Relaxed point defects in Cu2MgP2S6 (R3)

Each is one defect in a periodic cell, named by the atoms that it adds and removes. Nearby atoms may have rearranged, and its site needn't be the most stable one. Unless it was free, the lattice is the bulk crystal's, which may come from another functional.

S in place of one Mg atom (Cu10Mg4P10S31, charge +1, atomic moments summing to 0.7 μB), relaxed in r2SCAN+rVV10:
55
Lattice="-6.1042 -3.5243 6.6085 -9.1563 5.2864 0 -6.1042 -7.0485 -6.6085" pbc="T T T"
P -9.152 -5.31 -6.524
Mg -12.196 -3.564 -5.406
P -9.132 -5.272 -4.292
P -12.237 0.039 -4.325
Cu -9.151 -1.76 -4.152
Cu -15.217 -1.735 -4.046
S -9.979 -7.02 -3.671
S -13.306 -5.15 -3.718
S -7.181 -5.13 -3.714
S -16.324 -3.633 -3.715
S -10.232 -3.646 -3.719
S -4.126 -3.622 -3.722
S -13.024 -1.723 -3.704
S -14.071 -3.465 -0.748
S -11.089 -8.666 -0.526
S -14.146 -7.227 -0.515
S -17.417 -5.296 -0.503
S -11.305 -5.315 -0.5
S -11.072 -1.911 -0.522
S -8.297 -0.007 -0.491
S -2.184 -0.017 -0.471
S -11.124 1.873 -0.466
S -5.006 1.861 -0.483
S -8.042 3.365 -0.484
S -8.06 -3.403 -0.422
S -5.009 -1.974 -0.438
S -17.164 -1.878 -0.437
S -14.421 -0.059 -0.407
Cu -15.201 -5.299 -0.269
Cu -9.141 -5.305 -0.065
Cu -6.099 -0.054 -0.138
Cu -12.226 -0.047 -0.125
P -12.19 -3.538 -0.003
P -18.315 -3.579 0.071
P -9.155 1.747 0.086
P -6.127 -3.564 0.194
Mg -12.223 -7.034 1.191
S -15.494 -1.838 1.165
Mg -3.054 -1.774 1.244
Mg -9.166 -1.734 1.237
P -12.267 -3.493 2.239
P -9.152 1.772 2.315
P -6.127 -3.487 2.436
Cu -12.243 0.014 2.583
Cu -6.056 0.032 2.58
Cu -9.155 -5.196 2.661
S -16.309 -3.369 2.76
S -13.379 -1.867 2.827
S -13.085 -5.256 2.853
S -10.341 -3.338 2.896
S -7.2 -1.825 2.926
S -10.045 0.033 2.911
S -13.319 1.923 2.968
S -7.02 -5.146 3.176
Cu -6.086 -3.538 6.431

S in place of one Mg atom (Cu10Mg4P10S31, charge -1, atomic moments summing to 0.8 μB), loosely relaxed in r2SCAN+rVV10:
55
Lattice="-6.1042 -3.5243 6.6085 -9.1563 5.2864 0 -6.1042 -7.0485 -6.6085" pbc="T T T"
P -9.193 -5.242 -6.524
Mg -12.252 -3.49 -5.427
P -9.176 -5.227 -4.294
P -12.242 0.017 -4.26
Cu -15.328 -1.734 -4.07
Cu -9.106 -1.623 -4.027
S -13.291 -5.154 -3.77
S -13.15 -1.755 -3.772
S -10.022 -6.982 -3.697
S -7.23 -5.108 -3.719
S -16.353 -3.662 -3.691
S -10.239 -3.571 -3.736
S -4.176 -3.631 -3.721
S -10.435 0.131 -3.402
S -13.867 -3.351 -0.879
S -17.757 -5.295 -0.636
S -17.264 -1.941 -0.574
S -14.256 -7.091 -0.45
S -8 -3.367 -0.496
S -4.984 -1.881 -0.457
S -10.957 -1.818 -0.475
S -14.39 -0.012 -0.508
S -8.304 0.055 -0.506
S -2.238 0.053 -0.488
S -11.149 1.94 -0.453
S -5.041 1.923 -0.491
S -8.103 3.424 -0.485
S -11.22 -8.593 -0.435
S -11.221 -5.225 -0.438
Cu -12.211 0.003 -0.165
Cu -6.113 0 -0.183
Cu -9.029 -5.302 -0.092
Cu -15.683 -5.469 0.066
P -6.041 -3.569 0.078
P -18.393 -3.483 0.068
P -12.043 -3.434 0.081
P -9.192 1.796 0.075
S -15.088 -3.476 0.845
Mg -12.229 -6.951 1.227
Mg -9.055 -1.747 1.222
Mg -3.082 -1.737 1.245
P -6.104 -3.576 2.317
P -9.151 1.777 2.301
P -12.183 -3.4 2.357
Cu -6.089 -0.001 2.526
Cu -9.089 -5.292 2.599
Cu -12.174 0.036 2.573
S -12.994 -5.203 2.942
S -10.198 -3.389 2.855
S -7.158 -1.898 2.893
S -16.068 -0.022 2.894
S -9.989 0.022 2.885
S -13.31 1.912 2.903
S -13.224 -1.842 3.015
Cu -6.157 -3.487 6.436

S in place of one Mg atom (Cu10Mg4P10S31, charge -3, atomic moments summing to 0.8 μB), relaxed in r2SCAN+rVV10:
55
Lattice="-6.1042 -3.5243 6.6085 -9.1563 5.2864 0 -6.1042 -7.0485 -6.6085" pbc="T T T"
P -9.117 -5.261 -6.449
Mg -12.258 -3.494 -5.336
P -12.18 0.052 -4.277
P -9.157 -5.258 -4.248
Cu -9.267 -1.704 -4.066
Cu -15.314 -1.751 -3.986
S -10.051 -7.025 -3.718
S -13.363 -5.199 -3.743
S -7.218 -5.115 -3.664
S -16.414 -3.656 -3.657
S -10.271 -3.651 -3.681
S -13.122 -1.709 -3.73
S -14.45 0.195 -0.853
S -14.058 -3.528 -0.834
S -11.04 -2.032 -0.737
Cu -6.226 0.139 -0.658
S -11.245 -5.394 -0.592
S -8.092 -3.34 -0.561
S -14.118 -7.203 -0.462
S -17.119 -1.957 -0.488
S -5.069 -1.768 -0.477
S -11.094 -8.705 -0.446
S -17.444 -5.305 -0.408
S -2.207 0.007 -0.429
S -11.257 1.786 -0.362
S -4.946 1.98 -0.374
S -8.17 3.341 -0.384
S -8.445 -0.033 -0.312
Cu -15.225 -5.281 -0.187
Cu -9.055 -5.332 -0.248
P -12.176 -3.635 -0.075
P -6.12 -3.49 -0.038
Cu -12.326 -0.251 -0.027
P -18.258 -3.486 0.096
P -9.302 1.722 0.189
Mg -12.161 -6.97 1.177
Mg -9.286 -1.829 1.179
Mg -3.146 -1.779 1.24
S -13.53 -1.529 1.466
P -6.176 -3.557 2.232
P -12.423 -3.249 2.22
Cu -9.189 -5.217 2.405
P -9.244 1.735 2.395
Cu -6.119 -0.007 2.468
S -13.183 -5.167 2.662
S -10.357 -3.378 2.715
S -10.255 -7.127 2.843
S -7.028 -5.258 2.822
S -7.237 -1.885 2.786
Cu -12.394 -0.187 2.856
S -13.398 1.878 2.903
S -16.408 -3.333 2.976
S -10.113 0.003 2.996
S -13.002 -2.21 4.001
Cu -6.121 -3.527 6.519

S in place of one Mg atom (Cu10Mg4P10S31, charge -5, atomic moments summing to 0.6 μB), loosely relaxed in r2SCAN+rVV10:
55
Lattice="-6.1042 -3.5243 6.6085 -9.1563 5.2864 0 -6.1042 -7.0485 -6.6085" pbc="T T T"
P -9.115 -5.278 -6.437
Mg -12.221 -3.531 -5.355
P -9.152 -5.317 -4.251
P -12.112 0.034 -4.299
Cu -15.274 -1.781 -3.991
Cu -9.15 -1.814 -3.982
S -13.079 -1.724 -3.765
S -10.074 -7.076 -3.735
S -13.352 -5.19 -3.743
S -10.27 -3.721 -3.684
S -7.229 -5.189 -3.644
S -16.42 -3.649 -3.644
S -11.012 -2.077 -0.974
S -14.462 0.221 -0.984
S -14.125 -3.511 -0.848
Cu -6.248 0.089 -0.764
S -11.319 -5.392 -0.599
S -8.118 -3.362 -0.532
S -17.161 -1.949 -0.517
S -5.08 -1.774 -0.466
S -11.114 -8.702 -0.398
S -14.104 -7.211 -0.418
S -17.449 -5.315 -0.432
Cu -12.195 -0.196 -0.409
S -2.206 -0.012 -0.433
S -11.235 1.847 -0.387
S -4.934 1.927 -0.37
S -8.158 3.342 -0.324
Cu -15.221 -5.293 -0.171
Cu -9.132 -5.335 -0.25
S -8.466 -0.038 -0.224
P -12.226 -3.563 -0.091
P -6.117 -3.52 -0.085
P -18.262 -3.496 0.086
P -9.304 1.719 0.236
Mg -9.446 -1.827 1.12
Mg -3.164 -1.813 1.248
Mg -12.169 -6.91 1.251
S -13.125 -1.21 1.372
P -6.186 -3.566 2.22
P -12.563 -3.105 2.229
Cu -9.235 -5.152 2.415
P -9.254 1.729 2.439
Cu -6.152 -0.029 2.521
S -10.443 -3.321 2.693
S -7.293 -1.902 2.737
S -10.179 -7.144 2.833
S -7.048 -5.266 2.804
S -13.087 -5.348 2.876
S -16.308 -3.404 2.879
S -13.439 1.93 2.972
S -10.127 0.036 3.078
Cu -12.411 -0.104 3.194
S -13.094 -2.155 4.104
Cu -6.126 -3.535 6.535

S in place of one Cu atom (Cu9Mg5P10S31, charge +1), relaxed in r2SCAN+rVV10:
55
Lattice="-6.1042 -3.5243 6.6085 -9.1563 5.2864 0 -6.1042 -7.0485 -6.6085" pbc="T T T"
Mg -12.27 -3.462 -5.44
P -9.167 -5.265 -4.346
P -12.212 -0.014 -4.294
Cu -15.251 -1.746 -4.065
Cu -9.044 -1.755 -3.896
S -10.009 -7.019 -3.751
S -13.305 -5.144 -3.753
S -7.22 -5.139 -3.779
S -10.253 -3.644 -3.761
S -4.103 -3.667 -3.651
S -16.343 -3.647 -3.716
S -13.074 -1.758 -3.675
S -6.833 -1.681 -3.443
S -14.127 -7.293 -0.719
S -17.629 -5.288 -0.568
S -2.239 0.035 -0.574
S -11.249 -5.329 -0.451
S -14.134 -3.652 -0.537
S -8.053 -3.393 -0.484
S -17.214 -1.975 -0.497
S -11.136 -1.925 -0.52
S -4.997 -1.924 -0.457
S -14.418 -0.037 -0.464
S -8.338 0.02 -0.534
S -11.157 1.896 -0.484
S -5.099 1.901 -0.533
S -8.11 3.405 -0.512
S -11.19 -8.613 -0.409
Cu -6.147 -0.041 -0.184
Cu -9.054 -5.333 -0.139
Cu -12.223 -0.023 -0.131
P -3.163 1.735 0.02
P -18.377 -3.581 0.076
P -12.079 -3.587 0.127
P -6.104 -3.544 0.105
P -9.193 1.774 0.064
S -14.584 -5.42 0.451
Mg -3.049 -1.781 1.228
Mg -9.131 -1.719 1.187
Mg -12.154 -6.975 1.308
Mg -15.385 -1.714 1.254
P -6.101 -3.51 2.336
P -9.158 1.78 2.295
P -12.171 -3.492 2.38
Cu -6.09 0.016 2.533
Cu -9.149 -5.271 2.601
Cu -12.199 0.05 2.584
S -13.302 -1.859 2.822
S -16.358 -3.402 2.901
S -10.212 -3.34 2.886
S -7.189 -1.872 2.881
S -10.013 0.023 2.879
S -13.323 1.922 2.941
S -16.126 0.033 2.951
Cu -6.161 -3.503 6.438

S in place of one Cu atom (Cu9Mg5P10S31, charge +3), relaxed in r2SCAN+rVV10:
55
Lattice="-6.1042 -3.5243 6.6085 -9.1563 5.2864 0 -6.1042 -7.0485 -6.6085" pbc="T T T"
P -9.144 -5.317 -6.544
Mg -12.203 -3.672 -5.357
S -15.194 -1.511 -4.489
P -9.211 -5.354 -4.312
Cu -9.176 -1.756 -4.102
S -9.988 -7.095 -3.666
S -4.17 -3.525 -3.703
S -13.324 -5.218 -3.64
S -7.147 -5.12 -3.631
S -10.166 -3.7 -3.635
S -13.344 -1.566 -3.569
S -10.35 0.073 -3.604
S -16.42 -3.908 -3.543
S -11.082 -8.581 -0.556
S -11.333 -5.245 -0.551
S -14.169 -7.198 -0.467
S -14.18 -3.382 -0.495
S -8.036 -3.398 -0.535
S -17.179 -1.896 -0.477
S -11.12 -1.896 -0.543
S -4.981 -1.92 -0.478
S -14.389 -0.007 -0.502
S -8.292 0.014 -0.517
S -2.183 -0.029 -0.477
S -11.099 1.914 -0.486
S -4.996 1.867 -0.483
S -17.474 -5.304 -0.367
S -8.041 3.38 -0.401
Cu -15.264 -5.294 -0.178
Cu -9.137 -5.287 -0.181
Cu -12.199 0.01 -0.17
Cu -6.108 -0.045 -0.152
P -18.306 -3.5 0.07
P -12.215 -3.507 0.054
P -6.089 -3.541 0.079
P -9.162 1.74 0.117
Mg -12.172 -6.895 1.135
Mg -9.137 -1.811 1.146
Mg -3.06 -1.853 1.235
Mg -15.21 -1.76 1.224
P -6.105 -3.553 2.312
P -12.21 -3.513 2.292
P -18.332 -3.337 2.298
P -9.162 1.653 2.352
Cu -9.105 -5.194 2.535
Cu -12.201 -0.011 2.534
Cu -6.081 -0.04 2.567
S -13.091 -5.26 2.885
S -10.273 -3.375 2.911
S -13.294 -1.91 2.921
S -7.194 -1.931 2.899
S -10.017 -0.118 2.898
S -16.104 -0.021 2.926
S -13.326 1.86 2.925
Cu -6.058 -3.458 6.443

S in place of one Cu atom (Cu9Mg5P10S31, charge -1), relaxed in r2SCAN+rVV10:
55
Lattice="-6.1042 -3.5243 6.6085 -9.1563 5.2864 0 -6.1042 -7.0485 -6.6085" pbc="T T T"
Mg -12.189 -3.523 -5.395
P -9.159 -5.288 -4.341
P -12.237 -0.006 -4.348
Cu -15.263 -1.763 -4.058
S -10.139 -3.571 -3.858
S -4.179 -3.667 -3.761
S -7.213 -5.158 -3.746
S -13.286 -5.149 -3.681
S -13.081 -1.751 -3.712
S -10.023 -7.011 -3.646
S -16.337 -3.662 -3.641
S -14.212 -7.455 -0.617
S -17.78 -5.359 -0.594
S -13.942 -2.993 -0.591
S -11.247 -8.619 -0.467
S -11.344 -5.236 -0.5
S -17.25 -1.985 -0.5
S -5.04 1.813 -0.465
S -8.072 -3.41 -0.412
S -5.011 -1.93 -0.41
S -10.925 -1.822 -0.429
S -2.252 -0.213 -0.425
S -14.416 -0.004 -0.425
S -8.313 -0.001 -0.436
S -11.138 1.866 -0.4
S -8.079 3.365 -0.433
S -14.754 -4.832 -0.336
Cu -9.143 -5.349 -0.154
Cu -6.134 -0.058 -0.102
Cu -12.214 -0.049 -0.116
P -18.431 -3.606 0.034
P -3.062 1.601 0.049
P -6.12 -3.535 0.143
P -12.031 -3.425 0.104
P -9.175 1.748 0.152
Mg -12.354 -6.988 1.154
Mg -15.334 -1.785 1.25
Mg -3.072 -1.809 1.337
Mg -9.087 -1.74 1.32
Cu -15.197 -5.193 1.901
P -12.179 -3.511 2.336
P -6.11 -3.552 2.367
P -9.142 1.769 2.385
Cu -9.163 -5.298 2.594
Cu -12.176 0.003 2.617
Cu -6.1 -0.008 2.616
S -16.397 -3.457 2.848
S -13.091 -5.224 2.897
S -13.285 -1.889 2.898
S -16.136 -0.02 2.944
S -10.238 -3.389 2.957
S -7.171 -1.924 2.985
S -9.998 0.014 2.97
S -13.332 1.861 2.978
Cu -6.159 -3.541 6.431

S in place of one Cu atom (Cu9Mg5P10S31, charge -3), loosely relaxed in r2SCAN+rVV10:
55
Lattice="-6.1042 -3.5243 6.6085 -9.1563 5.2864 0 -6.1042 -7.0485 -6.6085" pbc="T T T"
P -9.127 -5.377 -6.511
Mg -12.158 -3.519 -5.343
P -9.141 -5.266 -4.3
Cu -15.227 -1.777 -4.007
S -10.058 -3.524 -3.865
S -13.02 -1.691 -3.762
S -10.015 -7.013 -3.655
S -13.282 -5.204 -3.72
S -7.195 -5.183 -3.691
S -16.36 -3.676 -3.742
S -4.106 -3.646 -3.736
S -6.941 -1.729 -3.533
S -13.908 -2.972 -1.413
S -17.841 -5.355 -0.563
S -15.169 -4.343 -0.56
S -14.222 -7.329 -0.5
S -8.196 -7.178 -0.54
S -14.412 -0.049 -0.474
S -11.278 -8.613 -0.401
S -11.506 -5.194 -0.36
S -5.043 -1.951 -0.402
S -8.35 -0.079 -0.387
S -2.218 -0.147 -0.399
S -5.024 1.822 -0.404
S -11.137 1.856 -0.435
S -8.069 3.329 -0.397
S -8.112 -3.439 -0.338
S -11.059 -1.901 -0.185
Cu -9.314 -5.305 -0.084
Cu -6.156 -0.055 -0.12
Cu -12.223 -0.044 -0.083
P -18.441 -3.544 0.02
P -9.185 1.694 0.143
P -6.134 -3.59 0.158
P -12.442 -3.41 0.306
Mg -15.1 -2.179 0.887
Mg -12.298 -6.926 1.269
Mg -3.09 -1.809 1.274
Mg -9.19 -1.885 1.455
Cu -14.745 -4.958 1.616
P -18.255 -3.479 2.224
P -6.077 -3.626 2.373
P -9.149 1.734 2.367
P -12.003 -3.55 2.488
Cu -6.086 -0.058 2.58
Cu -9.078 -5.272 2.681
Cu -12.166 -0.071 2.672
S -16.322 -3.454 2.794
S -16.032 -0.121 2.88
S -13.28 1.836 2.927
S -13.235 -1.954 3.044
S -7.124 -1.98 2.994
S -9.986 0.006 3.032
S -10.113 -3.42 3.319
Cu -6.128 -3.564 6.495

S in place of one Cu atom (Cu9Mg5P10S31, charge -2, atomic moments summing to 0.5 μB), relaxed in r2SCAN+rVV10:
55
Lattice="-6.1042 -3.5243 6.6085 -9.1563 5.2864 0 -6.1042 -7.0485 -6.6085" pbc="T T T"
Mg -12.184 -3.528 -5.359
P -9.143 -5.255 -4.326
P -12.213 0.03 -4.336
Cu -15.269 -1.772 -4.032
S -10.101 -3.519 -3.863
S -10.018 -6.986 -3.656
S -13.287 -5.195 -3.688
S -7.203 -5.159 -3.714
S -16.346 -3.68 -3.662
S -4.159 -3.638 -3.745
S -13.078 -1.721 -3.746
S -13.842 -2.986 -1.141
S -17.797 -5.36 -0.551
S -14.22 -7.331 -0.544
S -8.175 -7.211 -0.522
S -11.382 -5.265 -0.473
S -11.259 -8.635 -0.427
S -8.07 -3.419 -0.378
S -5.007 -1.948 -0.402
S -2.235 -0.149 -0.415
S -14.397 -0.046 -0.444
S -8.319 -0.044 -0.398
S -5.028 1.827 -0.43
S -11.136 1.861 -0.398
S -8.071 3.34 -0.408
S -15.113 -4.346 -0.253
S -10.953 -1.886 -0.327
Cu -9.205 -5.305 -0.106
Cu -12.194 -0.064 -0.108
Cu -6.126 -0.062 -0.121
P -18.434 -3.571 0.047
P -6.103 -3.577 0.15
P -12.193 -3.469 0.125
P -3.029 1.678 0.066
P -9.178 1.715 0.157
Mg -15.265 -2.079 1.038
Mg -12.31 -6.963 1.201
Mg -3.075 -1.793 1.314
Mg -9.128 -1.834 1.398
Cu -15.028 -5.119 1.955
P -12.052 -3.555 2.356
P -6.077 -3.61 2.367
P -9.148 1.74 2.384
Cu -12.175 -0.05 2.617
Cu -6.09 -0.049 2.588
Cu -9.108 -5.272 2.672
S -13.275 -1.949 2.837
S -16.412 -3.428 2.934
S -16.064 -0.104 2.885
S -13.021 -5.251 2.981
S -7.131 -1.971 2.992
S -9.998 -0.003 3.001
S -13.292 1.839 2.955
S -10.16 -3.389 3.187
Cu -6.146 -3.565 6.469

S in place of one P atom (Cu10Mg5P9S31, charge -1), relaxed in r2SCAN+rVV10:
55
Lattice="-6.1042 -3.5243 6.6085 -9.1563 5.2864 0 -6.1042 -7.0485 -6.6085" pbc="T T T"
P -9.182 -5.285 -6.545
Mg -12.186 -3.443 -5.369
P -9.157 -5.295 -4.313
Cu -15.204 -1.764 -4.157
P -12.202 0.017 -4.25
Cu -9.159 -1.761 -4.013
S -13.333 -5.197 -3.888
S -16.291 -3.682 -3.884
S -10.02 -7.049 -3.724
S -7.206 -5.192 -3.73
S -10.233 -3.674 -3.683
S -4.147 -3.652 -3.678
S -13.048 -1.718 -3.626
S -11.066 -8.543 -0.489
S -14.159 -7.186 -0.48
S -11.367 -5.298 -0.455
S -17.379 -5.215 -0.464
S -14.151 -3.366 -0.46
S -11.098 -1.93 -0.45
S -5.044 -1.934 -0.465
S -14.503 -0.047 -0.471
S -2.201 0.02 -0.496
S -5.033 1.938 -0.486
S -8.091 -3.433 -0.429
S -17.17 -1.881 -0.429
S -8.255 -0.252 -0.416
S -11.407 1.816 -0.381
S -9.17 1.727 -0.302
S -7.886 3.739 -0.334
Cu -12.324 -0.121 -0.151
Cu -6.101 0.006 -0.185
Cu -15.206 -5.274 -0.137
Cu -9.18 -5.325 -0.105
P -6.134 -3.551 0.133
P -18.288 -3.493 0.119
P -12.202 -3.529 0.112
Mg -12.213 -7.051 1.242
Mg -3.079 -1.788 1.211
Mg -15.252 -1.768 1.281
Mg -9.144 -1.807 1.273
P -9.144 1.76 2.028
P -12.21 -3.527 2.345
P -6.095 -3.541 2.373
Cu -12.209 0.011 2.519
Cu -6.098 -0.037 2.498
Cu -9.134 -5.288 2.625
S -10.012 0.056 2.755
S -13.076 -5.286 2.915
S -16.356 -3.387 2.95
S -10.267 -3.411 2.949
S -13.282 -1.896 2.944
S -7.183 -1.924 2.958
S -16.107 -0.012 2.973
S -13.316 1.888 2.953
Cu -6.13 -3.365 6.412

S in place of one P atom (Cu10Mg5P9S31, charge -3), relaxed in r2SCAN+rVV10:
55
Lattice="-6.1042 -3.5243 6.6085 -9.1563 5.2864 0 -6.1042 -7.0485 -6.6085" pbc="T T T"
Mg -12.313 -3.601 -5.537
P -9.159 -5.292 -4.439
S -13.457 -5.229 -4.214
P -12.176 -0.042 -4.18
Cu -9.135 -1.786 -4.085
S -9.977 -7.076 -3.905
S -10.273 -3.683 -3.854
S -7.253 -5.053 -3.735
S -4.117 -3.676 -3.662
Cu -15.232 -1.627 -3.703
S -13.018 -1.776 -3.583
S -16.27 -3.468 -2.73
S -2.107 0.053 -0.68
S -14.108 -7.167 -0.577
S -5.05 -1.946 -0.619
S -11.343 -5.312 -0.486
S -8.084 -3.415 -0.469
S -11.083 -1.931 -0.501
S -14.428 -0.046 -0.49
S -10.971 1.769 -0.478
S -8.07 3.19 -0.529
S -11.108 -8.79 -0.371
S -17.43 -5.296 -0.371
S -14.106 -3.38 -0.449
S -8.264 0.01 -0.369
S -17.241 -1.903 -0.276
Cu -6.073 0.008 -0.266
Cu -15.225 -5.287 -0.248
Cu -12.214 -0.009 -0.237
Cu -9.172 -5.296 -0.08
P -6.115 -3.552 0.056
P -12.157 -3.528 0.102
Cu -9.081 5.067 0.103
P -18.32 -3.57 0.215
P -9.049 1.641 0.839
Mg -3.056 -1.87 0.888
Mg -12.194 -7.073 1.189
Mg -9.126 -1.666 1.206
Mg -15.207 -1.776 1.285
S -9.97 3.559 1.86
P -12.15 -3.52 2.317
P -6.053 -3.49 2.289
Cu -12.149 -0.02 2.418
Cu -6.059 0.065 2.39
S -9.994 0.245 2.441
Cu -9.094 -5.314 2.63
S -7.118 -1.858 2.845
S -13.245 1.895 2.79
S -13.046 -5.283 2.854
S -10.2 -3.408 2.888
S -13.231 -1.901 2.918
S -16.055 0.033 2.911
S -16.316 -3.413 2.961
S -11.056 -1.618 5.954
P -9.111 -1.774 6.537

S in place of one P atom (Cu10Mg5P9S31, charge -5), loosely relaxed in r2SCAN+rVV10:
55
Lattice="-6.1042 -3.5243 6.6085 -9.1563 5.2864 0 -6.1042 -7.0485 -6.6085" pbc="T T T"
P -9.169 -5.243 -6.53
Mg -12.35 -3.584 -5.438
P -12.153 -0.001 -4.37
P -9.145 -5.244 -4.317
Cu -15.246 -1.703 -3.985
Cu -8.97 -1.748 -3.96
S -9.932 -7.021 -3.765
S -10.204 -3.575 -3.796
S -16.524 -3.445 -3.764
S -13.032 -1.725 -3.752
S -7.193 -5.068 -3.738
S -4.076 -3.673 -3.747
S -12.967 -5.14 -3.646
S -6.813 -1.8 -3.574
Cu -15.3 -5.16 -1.132
S -14.295 -3.147 -1.135
S -11.168 1.927 -0.721
S -14.45 0.06 -0.572
S -8.075 3.361 -0.579
S -11.161 -8.632 -0.465
S -14.233 -7.102 -0.452
S -8.132 -7.106 -0.463
S -17.497 -5.24 -0.522
S -11.484 -5.215 -0.453
S -2.144 0.076 -0.477
S -8.142 -3.372 -0.386
S -5.076 -1.846 -0.429
S -8.42 -0.009 -0.423
S -5.041 1.865 -0.438
S -11.28 -1.932 -0.306
Cu -12.239 0.047 -0.2
Cu -9.308 -5.249 -0.078
Cu -6.247 0.015 -0.06
P -18.337 -3.49 0.03
P -6.146 -3.501 0.088
P -12.633 -3.52 0.18
P -9.283 1.807 0.293
Mg -15.035 -1.946 1.007
Mg -2.933 -1.846 1.078
Mg -12.235 -6.914 1.21
Mg -9.282 -1.744 1.327
P -6.038 -3.585 2.299
P -11.93 -3.584 2.355
Cu -12.182 -0.14 2.62
Cu -6.035 -0.052 2.604
Cu -9.047 -5.311 2.665
S -16.272 -3.413 2.746
S -15.994 -0.106 2.784
S -13.218 1.81 2.786
S -7.098 -1.96 2.926
S -13.263 -2.044 2.954
S -10.093 -0.405 3.201
S -9.162 1.632 3.193
S -10.066 -3.486 3.325
Cu -15.206 1.736 6.496

S in place of one P atom (Cu10Mg5P9S31, charge -2, atomic moments summing to 0.7 μB), loosely relaxed in r2SCAN+rVV10:
55
Lattice="-6.1042 -3.5243 6.6085 -9.1563 5.2864 0 -6.1042 -7.0485 -6.6085" pbc="T T T"
P -9.171 -5.299 -6.52
Mg -12.323 -3.609 -5.315
P -9.159 -5.297 -4.292
P -12.232 -0.005 -4.27
Cu -15.283 -1.799 -4.053
Cu -9.149 -1.772 -4.032
S -10.005 -7.056 -3.733
S -7.208 -5.167 -3.715
S -10.242 -3.671 -3.703
S -4.161 -3.661 -3.696
S -13.096 -1.736 -3.661
S -13.33 -5.149 -3.6
S -16.334 -3.689 -3.63
S -9.209 1.698 -1.016
S -8.329 -0.185 -0.603
S -11.307 1.838 -0.582
S -11.091 -8.599 -0.482
S -14.165 -7.191 -0.463
S -11.355 -5.281 -0.458
S -2.168 0.013 -0.488
S -5.026 1.9 -0.463
S -7.844 3.628 -0.533
S -17.424 -5.256 -0.419
S -14.164 -3.363 -0.438
S -8.088 -3.367 -0.384
S -17.195 -1.882 -0.421
S -11.111 -1.912 -0.444
S -5.01 -1.895 -0.425
S -14.473 -0.007 -0.441
Cu -15.237 -5.278 -0.158
Cu -6.184 -0.002 -0.174
Cu -9.162 -5.287 -0.092
Cu -12.273 -0.055 -0.14
P -18.307 -3.516 0.115
P -12.208 -3.524 0.119
P -6.12 -3.507 0.14
Mg -12.217 -7.059 1.224
Mg -2.88 -1.823 1.243
Mg -15.262 -1.756 1.281
Mg -9.19 -1.612 1.317
P -9.141 1.755 2.096
P -12.196 -3.537 2.343
P -6.078 -3.498 2.361
Cu -9.132 -5.301 2.63
Cu -12.155 -0.015 2.631
Cu -6.098 0.058 2.58
S -13.065 -5.301 2.901
S -16.383 -3.415 2.903
S -10.253 -3.414 2.928
S -13.28 -1.915 2.922
S -7.161 -1.872 2.939
S -16.103 0.026 2.944
S -13.282 1.883 2.909
S -9.992 0.023 3.019
Cu -6.08 -3.488 6.417

S in place of one P atom (Cu10Mg5P9S31, charge -4, atomic moments summing to 0.7 μB), loosely relaxed in r2SCAN+rVV10:
55
Lattice="-6.1042 -3.5243 6.6085 -9.1563 5.2864 0 -6.1042 -7.0485 -6.6085" pbc="T T T"
P -9.172 -5.259 -6.532
Mg -12.337 -3.555 -5.437
P -12.162 0.01 -4.357
P -9.155 -5.251 -4.315
Cu -8.995 -1.761 -3.981
Cu -15.257 -1.699 -3.986
S -9.965 -7.027 -3.751
S -10.231 -3.599 -3.786
S -13.07 -5.166 -3.669
S -7.206 -5.069 -3.732
S -4.079 -3.654 -3.741
S -16.534 -3.441 -3.727
S -13.047 -1.718 -3.74
S -14.308 -3.195 -1.084
Cu -15.318 -5.191 -1.009
S -14.425 0.038 -0.558
S -11.132 1.904 -0.632
S -11.169 -8.639 -0.459
S -14.224 -7.122 -0.454
S -8.136 -7.116 -0.466
S -17.522 -5.253 -0.513
S -11.472 -5.218 -0.468
S -5.051 -1.873 -0.452
S -8.386 -0.028 -0.472
S -2.151 0.054 -0.459
S -5.039 1.877 -0.454
S -8.087 3.344 -0.522
S -8.115 -3.394 -0.418
S -11.242 -1.946 -0.361
Cu -12.222 0.021 -0.192
Cu -9.297 -5.253 -0.086
Cu -6.211 -0.002 -0.121
P -18.347 -3.489 0.04
P -6.127 -3.52 0.082
P -12.575 -3.513 0.165
P -9.233 1.743 0.319
Mg -15.066 -1.932 1.026
Mg -2.964 -1.858 1.099
Mg -12.221 -6.918 1.208
Mg -9.234 -1.77 1.262
P -11.927 -3.559 2.334
P -6.047 -3.585 2.299
Cu -12.171 -0.104 2.596
Cu -6.057 -0.043 2.565
Cu -9.06 -5.276 2.673
S -16.285 -3.417 2.764
S -16.007 -0.096 2.803
S -13.242 1.828 2.826
S -13.241 -2.011 2.923
S -7.114 -1.96 2.908
S -12.932 -5.296 2.997
S -10.054 -0.285 3.053
S -10.059 -3.423 3.314
S -9.164 1.721 3.277
Cu -15.215 1.729 6.506
